Relaxed structures from a DFT study of Mo on S's site in free-standing monolayer MoSSe (Janus 2H)

They can include metastable forms and reference structures, such as a clean host or a free molecule. Learned potentials proposed many of the starting structures, and made any amorphous part.

A slab (Mo37S35Se36, charge +2), relaxed in r2SCAN+rVV10:
108
Lattice="19.4219 0 0 -9.7109 16.8198 0 0 0 19" pbc="T T F"
Se 0.008 1.864 7.744
Se 3.303 1.842 7.833
Se 1.612 4.765 7.788
Se -8.037 15.841 7.834
Se 8.008 15.845 7.788
Se 6.487 1.882 7.949
Se 12.963 1.882 7.95
Se 16.211 1.887 7.908
Se -1.622 4.641 7.907
Se 4.874 4.674 7.908
Se -3.241 7.457 7.949
Se -0.016 7.506 7.908
Se 3.246 7.493 7.914
Se 6.486 7.475 7.934
Se -1.633 10.285 7.944
Se 1.611 10.291 7.927
Se 4.856 10.278 7.928
Se 8.099 10.268 7.934
Se 11.339 10.265 7.95
Se -6.479 13.064 7.949
Se -0.012 13.089 7.944
Se 3.223 13.083 7.927
Se 6.463 13.065 7.913
Se 9.719 13.065 7.908
Se -4.833 15.872 7.934
Se 1.606 15.895 7.945
Se 4.822 15.885 7.909
Se 9.721 1.877 7.96
Se 8.109 4.671 7.95
Se 11.342 4.671 7.961
Se 14.574 4.668 7.953
Se 9.724 7.468 7.952
Se 12.955 7.465 7.961
Se -4.858 10.266 7.96
Se -3.244 13.079 7.954
Se -1.619 15.894 7.954
Mo 1.64 2.835 9.404
Mo 9.694 16.785 9.405
Mo 3.224 0.007 9.587
Mo 6.46 0.01 9.64
Mo 9.708 0.008 9.648
Mo 12.951 0.005 9.629
Mo 16.194 0.006 9.564
Mo -1.499 2.735 9.572
Mo 4.829 2.821 9.606
Mo 14.607 2.8 9.635
Mo -3.214 5.574 9.634
Mo -0.001 5.596 9.563
Mo 3.233 5.589 9.574
Mo 6.474 5.606 9.627
Mo 9.718 5.605 9.65
Mo -1.621 8.405 9.628
Mo 1.617 8.408 9.606
Mo 4.859 8.407 9.62
Mo 8.099 8.406 9.634
Mo 11.334 8.404 9.65
Mo -3.246 11.212 9.647
Mo -0.005 11.214 9.631
Mo 3.237 11.213 9.62
Mo 6.478 11.212 9.619
Mo 9.712 11.213 9.627
Mo -4.872 14.024 9.64
Mo -1.629 14.023 9.643
Mo 1.615 14.021 9.631
Mo 4.857 14.019 9.606
Mo 8.106 14.029 9.573
Mo 11.301 14.03 9.607
Mo 8.095 2.81 9.65
Mo 11.345 2.806 9.652
Mo 12.961 5.599 9.655
Mo 14.572 8.395 9.652
Mo 12.943 11.208 9.65
S 1.567 4.593 11.043
S 8.135 15.968 11.044
S 16.298 1.843 11.114
S -1.539 4.588 11.113
S 4.833 4.682 11.128
S 0.006 7.45 11.116
S 3.228 7.448 11.119
S 1.62 10.27 11.142
S 4.857 10.278 11.142
S 3.245 13.085 11.142
S 6.493 13.104 11.119
S 9.692 13.096 11.128
S -4.883 15.901 11.144
S 4.881 15.893 11.116
S 3.127 1.849 11.157
S 6.442 1.89 11.151
S 9.717 1.874 11.174
S 12.983 1.866 11.162
S 8.088 4.68 11.168
S 11.339 4.67 11.178
S 14.596 4.655 11.168
S -3.217 7.447 11.162
S 6.471 7.475 11.151
S 9.711 7.476 11.171
S 12.955 7.468 11.178
S -4.857 10.271 11.173
S -1.617 10.272 11.158
S 8.091 10.281 11.15
S 11.32 10.279 11.168
S -6.508 13.099 11.151
S -3.252 13.088 11.165
S -0.002 13.083 11.157
S -1.631 15.895 11.165
S 1.625 15.888 11.158
S -8.13 15.99 11.159
Mo 0.687 1.473 11.256

A slab (Mo37S35Se36, charge +2, net moment 2 μB), relaxed in r2SCAN+rVV10:
108
Lattice="19.4219 0 0 -9.7109 16.8198 0 0 0 19" pbc="T T F"
Se 0.003 1.868 7.677
Se 3.294 1.853 7.733
Se 1.615 4.733 7.716
Se -8.053 15.844 7.736
Se 8.039 15.858 7.716
Se 6.482 1.887 7.834
Se 9.716 1.878 7.844
Se 12.954 1.88 7.838
Se 16.191 1.886 7.786
Se -1.631 4.659 7.785
Se 4.869 4.674 7.814
Se 8.101 4.675 7.845
Se 14.564 4.673 7.84
Se -3.244 7.465 7.836
Se -0.01 7.496 7.808
Se 3.247 7.484 7.819
Se 6.482 7.475 7.837
Se 9.717 7.472 7.848
Se -4.861 10.27 7.844
Se -1.627 10.28 7.829
Se 1.618 10.284 7.822
Se 4.86 10.276 7.831
Se 8.097 10.272 7.837
Se 11.331 10.269 7.844
Se -6.487 13.066 7.833
Se -3.239 13.074 7.83
Se -0.003 13.084 7.828
Se 3.232 13.08 7.822
Se 6.471 13.069 7.818
Se 9.717 13.069 7.815
Se -4.825 15.867 7.797
Se -1.612 15.891 7.831
Se 1.614 15.892 7.83
Se 4.834 15.885 7.81
Se 11.333 4.675 7.851
Se 12.947 7.47 7.85
Mo 1.631 2.798 9.338
Mo -9.702 16.813 9.34
Mo -1.551 2.764 9.445
Mo -6.47 16.817 9.45
Mo 6.463 0.006 9.513
Mo 9.71 0.006 9.529
Mo 12.951 0.006 9.519
Mo 16.209 0.008 9.466
Mo 4.832 2.816 9.504
Mo 8.092 2.808 9.538
Mo 11.338 2.805 9.54
Mo 14.596 2.802 9.523
Mo -3.222 5.583 9.522
Mo 0.003 5.584 9.464
Mo 3.227 5.583 9.485
Mo 6.472 5.605 9.53
Mo 9.714 5.607 9.543
Mo 12.953 5.603 9.543
Mo -1.623 8.405 9.518
Mo 1.618 8.405 9.505
Mo 4.857 8.405 9.524
Mo 8.095 8.408 9.536
Mo 11.33 8.407 9.543
Mo 14.569 8.402 9.539
Mo -3.242 11.211 9.528
Mo -0.002 11.212 9.518
Mo 3.238 11.213 9.518
Mo 6.479 11.215 9.523
Mo 9.712 11.215 9.53
Mo 12.943 11.211 9.538
Mo -4.866 14.022 9.512
Mo -1.624 14.02 9.52
Mo 1.619 14.019 9.518
Mo 4.86 14.019 9.506
Mo 8.107 14.037 9.484
Mo 11.308 14.03 9.505
S 3.114 1.82 11.044
S 6.445 1.878 11.035
S 12.973 1.866 11.048
S 16.286 1.856 10.993
S -1.559 4.592 10.991
S 1.565 4.585 10.965
S 4.834 4.671 11.03
S 0.002 7.445 11.011
S 3.225 7.447 11.025
S -3.223 7.456 11.047
S -1.617 10.274 11.043
S 1.618 10.271 11.037
S 4.855 10.279 11.044
S -6.495 13.102 11.035
S -3.248 13.088 11.042
S -0.001 13.083 11.041
S 3.244 13.086 11.038
S 6.493 13.106 11.025
S 9.701 13.101 11.029
S -4.875 15.895 11.017
S -1.63 15.891 11.043
S 1.624 15.886 11.044
S 4.884 15.899 11.012
S -8.116 16.022 11.048
S 8.142 15.971 10.968
S 9.713 1.869 11.058
S 8.088 4.674 11.063
S 11.335 4.67 11.066
S 14.586 4.661 11.052
S 6.47 7.475 11.054
S 9.71 7.476 11.066
S 12.953 7.472 11.066
S -4.855 10.277 11.058
S 8.091 10.283 11.053
S 11.325 10.281 11.062
Mo 0.676 1.485 11.323

A slab (Mo37S35Se36, charge +2, net moment 4 μB), relaxed in r2SCAN+rVV10:
108
Lattice="19.4219 0 0 -9.7109 16.8198 0 0 0 19" pbc="T T F"
Se -0.009 1.871 7.497
Se 3.28 1.868 7.573
Se 16.186 1.89 7.6
Se -1.637 4.659 7.604
Se 1.625 4.698 7.574
Se -0.006 7.479 7.649
Se -8.084 15.856 7.594
Se -4.842 15.874 7.638
Se 4.847 15.884 7.64
Se 8.078 15.868 7.576
Se 6.486 1.881 7.655
Se 9.716 1.875 7.662
Se 12.949 1.876 7.652
Se 4.867 4.68 7.65
Se 8.098 4.678 7.668
Se 11.33 4.678 7.667
Se 14.559 4.678 7.653
Se -3.244 7.472 7.661
Se 3.244 7.474 7.662
Se 6.479 7.479 7.671
Se 9.714 7.478 7.675
Se 12.944 7.478 7.672
Se -4.863 10.276 7.675
Se -1.625 10.276 7.663
Se 1.62 10.275 7.661
Se 4.861 10.275 7.671
Se 8.097 10.277 7.674
Se 11.329 10.278 7.679
Se -6.49 13.074 7.673
Se -3.243 13.076 7.663
Se -0.002 13.079 7.659
Se 3.238 13.077 7.657
Se 6.479 13.074 7.658
Se 9.718 13.074 7.662
Se -1.615 15.887 7.656
Se 1.617 15.887 7.654
Mo 0.005 0.054 9.195
Mo 1.593 2.762 9.176
Mo 3.221 0.014 9.291
Mo 6.467 0.008 9.342
Mo 9.712 0.004 9.35
Mo 12.954 0.007 9.341
Mo 16.217 0.023 9.296
Mo -1.573 2.772 9.259
Mo 4.85 2.814 9.334
Mo 14.586 2.805 9.335
Mo -0.004 5.559 9.303
Mo 3.226 5.574 9.332
Mo 16.192 5.586 9.341
Mo 1.616 8.395 9.348
Mo -1.624 14.019 9.35
Mo 1.621 14.019 9.348
Mo 4.864 14.023 9.342
Mo 8.11 14.041 9.331
Mo 8.095 2.808 9.358
Mo 11.337 2.807 9.355
Mo 6.475 5.607 9.361
Mo 9.713 5.608 9.365
Mo 12.951 5.605 9.359
Mo -1.622 8.398 9.35
Mo 4.856 8.401 9.363
Mo 8.095 8.41 9.368
Mo 11.33 8.41 9.371
Mo 14.566 8.402 9.364
Mo -3.242 11.211 9.36
Mo -0.002 11.208 9.352
Mo 3.238 11.21 9.355
Mo 6.48 11.217 9.363
Mo 9.711 11.216 9.37
Mo 12.943 11.214 9.373
Mo -4.867 14.023 9.351
Mo 11.309 14.03 9.355
S 3.147 1.856 10.847
S 16.268 1.87 10.815
S 1.555 4.543 10.805
S -1.581 4.59 10.818
S -0.003 7.427 10.848
S -4.882 15.907 10.848
S 4.89 15.909 10.842
S 8.15 15.988 10.802
S 6.462 1.875 10.864
S 9.718 1.87 10.877
S 12.97 1.87 10.867
S 4.847 4.669 10.868
S 8.094 4.672 10.887
S 11.335 4.669 10.885
S 14.578 4.662 10.87
S 3.225 7.441 10.867
S -3.228 7.452 10.874
S 6.473 7.472 10.889
S 9.712 7.473 10.894
S 12.952 7.469 10.89
S -4.854 10.274 10.888
S -1.618 10.269 10.875
S 1.617 10.267 10.873
S 4.855 10.278 10.882
S 8.091 10.281 10.892
S 11.327 10.278 10.898
S -6.488 13.099 10.876
S -3.245 13.089 10.874
S -0.001 13.084 10.871
S 3.245 13.09 10.869
S 6.491 13.109 10.867
S 9.701 13.097 10.877
S -1.626 15.892 10.868
S 1.627 15.89 10.868
S -8.137 16.023 10.876
Mo 0.827 1.456 11.503

A slab (Mo37S35Se36, net moment 2 μB), relaxed in r2SCAN+rVV10:
108
Lattice="19.4219 0 0 -9.7109 16.8198 0 0 0 19" pbc="T T F"
Se 0.001 1.883 7.683
Se 3.279 1.866 7.783
Se 16.144 1.865 7.782
Se -1.621 4.695 7.806
Se 1.623 4.696 7.805
Se -8.035 15.855 7.76
Se -4.815 15.866 7.839
Se 4.815 15.865 7.838
Se 8.036 15.854 7.759
Se 6.49 1.875 7.866
Se 9.712 1.873 7.885
Se 12.933 1.875 7.866
Se 4.864 4.683 7.87
Se 8.097 4.681 7.895
Se 11.327 4.681 7.895
Se 14.56 4.683 7.871
Se -3.241 7.475 7.891
Se 0 7.489 7.87
Se 3.242 7.475 7.889
Se 6.478 7.482 7.904
Se 9.712 7.483 7.909
Se 12.946 7.482 7.905
Se -4.858 10.275 7.904
Se -1.62 10.275 7.893
Se 1.621 10.276 7.893
Se 4.859 10.274 7.903
Se 8.095 10.282 7.906
Se 11.329 10.282 7.907
Se -6.473 13.071 7.882
Se -3.23 13.068 7.884
Se 0 13.072 7.887
Se 3.23 13.068 7.883
Se 6.473 13.07 7.88
Se 9.712 13.084 7.874
Se -1.606 15.879 7.875
Se 1.606 15.879 7.874
Mo -0.001 0.034 9.35
Mo 1.597 2.76 9.424
Mo 17.826 2.759 9.423
Mo 3.254 0.012 9.483
Mo 16.169 0.01 9.482
Mo 4.847 2.801 9.535
Mo 14.577 2.8 9.535
Mo 0.001 5.586 9.52
Mo -8.097 14.051 9.541
Mo 8.097 14.05 9.54
Mo 6.48 0.001 9.551
Mo 9.711 0 9.571
Mo 12.943 0 9.551
Mo 8.091 2.804 9.575
Mo 11.332 2.804 9.575
Mo -3.223 5.581 9.553
Mo 3.225 5.582 9.551
Mo 6.471 5.605 9.582
Mo 9.712 5.609 9.592
Mo 12.953 5.605 9.583
Mo -4.851 8.404 9.594
Mo -1.616 8.4 9.576
Mo 1.618 8.4 9.575
Mo 4.853 8.404 9.592
Mo 8.093 8.415 9.599
Mo 11.33 8.415 9.6
Mo -6.475 11.222 9.592
Mo -3.236 11.21 9.587
Mo 0 11.208 9.583
Mo 3.236 11.21 9.586
Mo 6.476 11.222 9.59
Mo 9.712 11.231 9.589
Mo -4.853 14.021 9.559
Mo -1.617 14.015 9.573
Mo 1.618 14.015 9.573
Mo 4.854 14.02 9.558
S 3.158 1.857 11.014
S 16.265 1.855 11.014
S -1.557 4.563 11.029
S 1.561 4.564 11.028
S -8.132 16.031 10.999
S 8.131 16.028 10.998
S 6.452 1.867 11.077
S 9.711 1.867 11.097
S 12.971 1.866 11.077
S 4.835 4.651 11.079
S 8.087 4.666 11.107
S 11.337 4.666 11.107
S 14.589 4.65 11.08
S -3.221 7.441 11.096
S 0.001 7.436 11.077
S 3.223 7.441 11.095
S 6.469 7.469 11.115
S 9.712 7.476 11.121
S 12.954 7.469 11.116
S -4.853 10.281 11.113
S -1.616 10.268 11.105
S 1.617 10.268 11.105
S 4.855 10.281 11.112
S 8.095 10.295 11.116
S 11.328 10.295 11.117
S -6.488 13.122 11.086
S -3.242 13.09 11.096
S 0.001 13.083 11.099
S 3.243 13.09 11.095
S 6.489 13.121 11.085
S 9.711 13.134 11.078
S -4.871 15.906 11.051
S -1.623 15.889 11.089
S 1.624 15.889 11.089
S 4.872 15.905 11.05
Mo -0.003 1.63 11.317

A slab (Mo37S35Se36), relaxed in r2SCAN+rVV10:
108
Lattice="19.4219 0 0 -9.7109 16.8198 0 0 0 19" pbc="T T F"
Se 1.624 4.817 7.781
Se 7.973 15.81 7.783
Se 0.064 1.832 7.887
Se 3.287 1.843 7.942
Se 4.88 4.669 7.94
Se -0.02 7.521 7.924
Se 3.249 7.53 7.909
Se 6.493 7.473 7.943
Se 1.596 10.308 7.931
Se 4.846 10.285 7.924
Se 8.104 10.263 7.943
Se 6.434 13.045 7.909
Se 3.201 13.088 7.931
Se 9.726 13.06 7.94
Se -8.044 15.85 7.939
Se 4.808 15.881 7.925
Se 6.482 1.88 7.997
Se 9.723 1.876 7.995
Se 12.973 1.877 7.981
Se 16.234 1.869 7.951
Se -1.594 4.63 7.951
Se 8.119 4.665 7.979
Se 11.359 4.663 7.995
Se 14.599 4.653 7.993
Se -3.232 7.45 7.981
Se 9.738 7.459 7.975
Se 12.97 7.453 7.995
Se -4.855 10.263 7.994
Se -1.642 10.293 7.968
Se 11.349 10.258 7.978
Se -6.478 13.066 7.996
Se -3.257 13.088 7.994
Se -0.03 13.1 7.966
Se -4.857 15.886 7.998
Se -1.635 15.9 7.995
Se 1.595 15.899 7.968
Mo 1.676 2.993 9.504
Mo 9.584 16.673 9.502
Mo -1.496 2.732 9.617
Mo 0.034 5.635 9.588
Mo 6.482 5.614 9.643
Mo 3.239 5.658 9.58
Mo 1.618 8.437 9.61
Mo 4.86 8.426 9.618
Mo 8.101 8.404 9.643
Mo -0.011 11.225 9.647
Mo 3.226 11.22 9.621
Mo 6.462 11.202 9.618
Mo 9.709 11.2 9.643
Mo 1.603 14.021 9.647
Mo 4.833 14.004 9.61
Mo 8.051 13.99 9.58
Mo 6.469 16.777 9.588
Mo 6.461 0.009 9.692
Mo 9.706 0.005 9.679
Mo 4.847 2.828 9.663
Mo 8.102 2.81 9.684
Mo 11.354 2.798 9.684
Mo 14.62 2.779 9.667
Mo -3.189 5.573 9.666
Mo 9.729 5.601 9.676
Mo 12.979 5.588 9.688
Mo -4.838 8.39 9.683
Mo -1.618 8.419 9.651
Mo 11.343 8.396 9.676
Mo -3.244 11.215 9.679
Mo 12.947 11.199 9.683
Mo -4.869 14.021 9.691
Mo -1.633 14.025 9.677
Mo 11.306 14.008 9.662
Mo -6.467 16.811 9.692
Mo 3.231 16.815 9.652
Mo 0.705 1.466 11.13
S 16.31 1.806 11.145
S -1.501 4.596 11.145
S 1.625 4.748 11.115
S 4.833 4.721 11.144
S 0.017 7.485 11.138
S 3.236 7.501 11.13
S 4.846 10.285 11.144
S 6.453 13.071 11.13
S 9.658 13.075 11.144
S 8.035 15.843 11.114
S 4.858 15.867 11.138
S 3.148 1.898 11.182
S 6.461 1.893 11.199
S 9.725 1.872 11.205
S 12.991 1.851 11.19
S 14.622 4.64 11.197
S 8.091 4.687 11.191
S 11.35 4.664 11.206
S -3.2 7.447 11.19
S 6.469 7.487 11.156
S 9.711 7.475 11.188
S 12.965 7.46 11.206
S -4.851 10.264 11.204
S -1.612 10.28 11.183
S 1.619 10.286 11.152
S 8.079 10.277 11.156
S 11.316 10.271 11.191
S -6.5 13.078 11.199
S -3.245 13.082 11.206
S -0.003 13.084 11.181
S 3.231 13.079 11.152
S -8.163 15.94 11.184
S -4.861 15.886 11.219
S -1.624 15.892 11.206
S 1.621 15.879 11.183

A slab (Mo37S35Se36, net moment 4 μB), relaxed in r2SCAN+rVV10:
108
Lattice="19.4219 0 0 -9.7109 16.8198 0 0 0 19" pbc="T T F"
Se 0.002 1.867 7.619
Se 3.269 1.864 7.643
Se 1.627 4.724 7.626
Se -8.073 15.859 7.643
Se 8.051 15.851 7.626
Se 6.482 1.873 7.728
Se 9.714 1.872 7.745
Se 12.949 1.873 7.733
Se 16.182 1.876 7.67
Se -1.627 4.67 7.67
Se 4.867 4.675 7.714
Se 8.1 4.671 7.744
Se 11.334 4.671 7.75
Se 14.567 4.67 7.734
Se -3.241 7.471 7.733
Se -0.006 7.495 7.706
Se 3.245 7.49 7.715
Se 6.48 7.476 7.737
Se 9.716 7.471 7.749
Se 12.95 7.47 7.75
Se -4.857 10.273 7.745
Se -1.625 10.282 7.733
Se 1.616 10.286 7.725
Se 4.855 10.278 7.731
Se 8.094 10.272 7.736
Se 11.333 10.271 7.743
Se -6.474 13.071 7.728
Se -3.238 13.078 7.735
Se -0.005 13.084 7.734
Se 3.228 13.079 7.724
Se 6.465 13.066 7.715
Se 9.713 13.069 7.714
Se -4.843 15.877 7.71
Se -1.616 15.886 7.734
Se 1.612 15.887 7.733
Se 4.834 15.879 7.706
Mo -1.578 2.778 9.324
Mo 1.615 2.837 9.267
Mo 9.679 16.805 9.267
Mo 3.216 0.011 9.357
Mo 6.467 0.003 9.415
Mo 9.71 0 9.43
Mo 12.951 0 9.416
Mo 4.841 2.804 9.395
Mo 8.089 2.802 9.432
Mo 11.338 2.801 9.436
Mo 14.59 2.796 9.41
Mo -3.219 5.588 9.41
Mo 0.01 5.59 9.359
Mo 3.228 5.604 9.383
Mo 6.471 5.605 9.423
Mo 9.714 5.604 9.44
Mo 12.957 5.6 9.437
Mo -4.85 8.402 9.435
Mo -1.618 8.405 9.416
Mo 1.618 8.409 9.405
Mo 4.854 8.409 9.42
Mo 8.093 8.409 9.433
Mo 11.332 8.407 9.44
Mo -6.476 11.215 9.432
Mo -3.239 11.213 9.43
Mo -0.002 11.212 9.421
Mo 3.235 11.213 9.418
Mo 6.473 11.214 9.42
Mo 9.71 11.215 9.423
Mo -4.863 14.02 9.415
Mo -1.623 14.018 9.425
Mo 1.617 14.017 9.421
Mo 4.855 14.015 9.405
Mo 8.089 14.025 9.383
Mo 11.321 14.028 9.395
Mo 6.492 16.818 9.359
S 16.283 1.849 10.887
S 3.122 1.875 10.878
S 6.446 1.87 10.937
S 12.975 1.863 10.944
S -1.553 4.595 10.887
S 1.581 4.613 10.877
S 4.832 4.666 10.922
S 14.593 4.656 10.943
S 0.004 7.446 10.911
S -3.219 7.453 10.944
S 3.226 7.459 10.927
S 6.466 7.473 10.949
S -1.616 10.272 10.945
S 1.617 10.271 10.938
S 4.852 10.28 10.943
S 8.09 10.285 10.949
S -6.491 13.104 10.937
S -3.246 13.088 10.946
S -0.001 13.081 10.945
S 3.242 13.085 10.938
S 6.482 13.099 10.927
S 9.704 13.104 10.922
S -4.891 15.905 10.913
S -1.629 15.889 10.946
S 1.625 15.885 10.945
S 4.882 15.895 10.911
S 8.123 15.946 10.877
S -8.157 15.98 10.878
S 9.711 1.866 10.955
S 8.084 4.67 10.955
S 11.337 4.667 10.961
S 9.71 7.475 10.961
S 12.956 7.47 10.961
S -4.854 10.278 10.955
S 11.326 10.285 10.955
Mo 0.306 1.691 11.381

A slab (Mo37S35Se36, charge +1, net moment 1 μB), relaxed in r2SCAN+rVV10:
108
Lattice="19.4219 0 0 -9.7109 16.8198 0 0 0 19" pbc="T T F"
Se 0.003 1.866 7.692
Se 3.308 1.847 7.772
Se 1.61 4.75 7.769
Se -8.043 15.836 7.776
Se 8.022 15.854 7.771
Se 6.488 1.884 7.905
Se 9.72 1.877 7.925
Se 12.958 1.88 7.916
Se 16.201 1.884 7.866
Se -1.625 4.652 7.864
Se 4.868 4.675 7.883
Se 8.102 4.674 7.923
Se 11.336 4.674 7.932
Se 14.567 4.671 7.917
Se -3.242 7.462 7.916
Se -0.013 7.502 7.879
Se 3.244 7.487 7.892
Se 6.481 7.475 7.916
Se 9.718 7.472 7.93
Se 12.949 7.469 7.932
Se -4.86 10.268 7.926
Se -1.627 10.281 7.911
Se 1.616 10.286 7.902
Se 4.858 10.277 7.91
Se 8.096 10.273 7.916
Se 11.333 10.27 7.924
Se -6.482 13.064 7.907
Se -3.235 13.071 7.908
Se -0.003 13.084 7.909
Se 3.229 13.079 7.902
Se 6.467 13.069 7.891
Se 9.716 13.07 7.885
Se -4.816 15.861 7.866
Se -1.607 15.889 7.908
Se 1.613 15.891 7.91
Se 4.827 15.883 7.879
Mo 0.015 0.002 9.362
Mo 1.628 2.788 9.356
Mo 3.234 0.001 9.499
Mo 16.192 0.013 9.531
Mo -1.51 2.742 9.521
Mo -0.01 5.594 9.53
Mo 3.224 5.584 9.548
Mo 8.104 14.038 9.548
Mo 6.467 0.006 9.584
Mo 9.711 0.004 9.608
Mo 12.952 0.004 9.595
Mo 4.824 2.807 9.563
Mo 8.091 2.807 9.613
Mo 11.342 2.805 9.618
Mo 14.602 2.802 9.595
Mo -3.219 5.576 9.595
Mo 6.468 5.602 9.603
Mo 9.714 5.605 9.623
Mo 12.957 5.601 9.622
Mo -1.62 8.404 9.595
Mo 1.615 8.404 9.58
Mo 4.854 8.404 9.6
Mo 8.095 8.408 9.614
Mo 11.332 8.408 9.623
Mo 14.571 8.399 9.618
Mo -3.241 11.211 9.609
Mo -0.003 11.212 9.599
Mo 3.237 11.213 9.597
Mo 6.477 11.217 9.6
Mo 9.712 11.22 9.604
Mo 12.943 11.213 9.615
Mo -4.864 14.019 9.585
Mo -1.624 14.019 9.6
Mo 1.618 14.019 9.599
Mo 4.858 14.021 9.58
Mo 11.31 14.043 9.566
S 1.553 4.563 11.004
S 8.151 15.99 11.005
S 3.086 1.828 11.074
S 6.436 1.876 11.105
S 9.713 1.869 11.136
S 12.982 1.866 11.125
S 16.296 1.852 11.073
S -1.55 4.586 11.073
S 4.822 4.662 11.094
S 8.083 4.672 11.138
S 11.337 4.668 11.146
S 14.594 4.656 11.131
S -3.218 7.447 11.125
S 0.002 7.444 11.086
S 3.221 7.44 11.097
S 6.466 7.471 11.129
S 9.71 7.476 11.145
S 12.955 7.47 11.146
S -4.855 10.277 11.137
S -1.617 10.272 11.124
S 1.618 10.268 11.115
S 4.855 10.279 11.121
S 8.092 10.287 11.129
S 11.324 10.287 11.139
S -6.499 13.113 11.107
S -3.249 13.09 11.12
S -0.002 13.083 11.121
S 3.245 13.087 11.115
S 6.495 13.112 11.097
S 9.702 13.115 11.095
S -4.886 15.903 11.075
S -1.632 15.892 11.12
S 1.625 15.887 11.124
S 4.884 15.899 11.087
S -8.136 16.043 11.079
Mo 0.564 1.556 11.308

A slab (Mo37S35Se36, charge +1, net moment 3 μB), relaxed in r2SCAN+rVV10:
108
Lattice="19.4219 0 0 -9.7109 16.8198 0 0 0 19" pbc="T T F"
Se 0.003 1.868 7.661
Se 3.299 1.86 7.684
Se 16.186 1.881 7.736
Se -1.631 4.655 7.743
Se 1.618 4.732 7.672
Se -8.071 15.862 7.72
Se 8.041 15.854 7.682
Se 6.499 1.875 7.771
Se 9.724 1.873 7.79
Se 12.954 1.877 7.785
Se 4.872 4.682 7.761
Se 8.107 4.678 7.789
Se 11.339 4.676 7.801
Se 14.568 4.673 7.794
Se -3.244 7.467 7.799
Se -0.012 7.489 7.771
Se 3.243 7.485 7.772
Se 6.483 7.481 7.786
Se 9.722 7.477 7.802
Se 12.951 7.475 7.81
Se -4.864 10.276 7.813
Se -1.632 10.279 7.796
Se 1.611 10.28 7.781
Se 4.854 10.274 7.783
Se 8.1 10.276 7.793
Se 11.334 10.277 7.809
Se -6.492 13.08 7.809
Se -3.248 13.077 7.798
Se -0.01 13.079 7.788
Se 3.225 13.075 7.774
Se 6.463 13.063 7.765
Se 9.721 13.075 7.781
Se -4.839 15.874 7.768
Se -1.614 15.884 7.785
Se 1.611 15.885 7.78
Se 4.83 15.878 7.756
Mo 19.398 0.005 9.328
Mo 1.651 2.821 9.299
Mo 3.232 0.021 9.416
Mo 16.195 -0.001 9.416
Mo -1.569 2.761 9.401
Mo 4.863 2.81 9.442
Mo 0.007 5.578 9.423
Mo 3.226 5.592 9.438
Mo 8.089 14.023 9.438
Mo 6.473 0.008 9.466
Mo 9.712 0.002 9.478
Mo 12.949 0.001 9.466
Mo 8.1 2.806 9.478
Mo 11.341 2.804 9.486
Mo 14.59 2.797 9.471
Mo -3.222 5.583 9.479
Mo 6.477 5.609 9.472
Mo 9.717 5.607 9.491
Mo 12.957 5.602 9.497
Mo -4.853 8.403 9.502
Mo -1.622 8.402 9.481
Mo 1.617 8.403 9.464
Mo 4.855 8.405 9.475
Mo 8.095 8.41 9.487
Mo 11.332 8.41 9.502
Mo -3.244 11.213 9.495
Mo -0.005 11.21 9.479
Mo 3.233 11.21 9.471
Mo 6.473 11.212 9.474
Mo 9.71 11.218 9.49
Mo 12.941 11.218 9.506
Mo -4.869 14.028 9.483
Mo -1.625 14.019 9.481
Mo 1.615 14.016 9.472
Mo 4.852 14.014 9.455
Mo 11.304 14.043 9.481
S 16.271 1.846 10.948
S 3.16 1.889 10.942
S 1.576 4.593 10.936
S 8.109 15.935 10.92
S 6.464 1.878 10.985
S 9.717 1.868 11.004
S 12.971 1.862 10.997
S -1.557 4.587 10.95
S 4.845 4.671 10.97
S 8.09 4.673 11.004
S 11.336 4.667 11.015
S 14.586 4.654 11.007
S 0.004 7.439 10.973
S 3.228 7.45 10.981
S -3.223 7.451 11.01
S 6.47 7.472 11.002
S 9.709 7.474 11.018
S 12.952 7.469 11.024
S -4.856 10.278 11.023
S -1.617 10.271 11.007
S 1.618 10.268 10.995
S 4.852 10.277 10.996
S 8.086 10.283 11.006
S 11.322 10.283 11.025
S -6.497 13.11 11.008
S -3.247 13.093 11.009
S -0.001 13.082 10.999
S 3.24 13.084 10.989
S 6.477 13.097 10.979
S 9.689 13.104 10.992
S -4.878 15.916 10.975
S -1.625 15.893 10.998
S 1.623 15.885 10.995
S 4.874 15.892 10.963
S -8.132 16.037 11.005
Mo 0.578 1.521 11.339
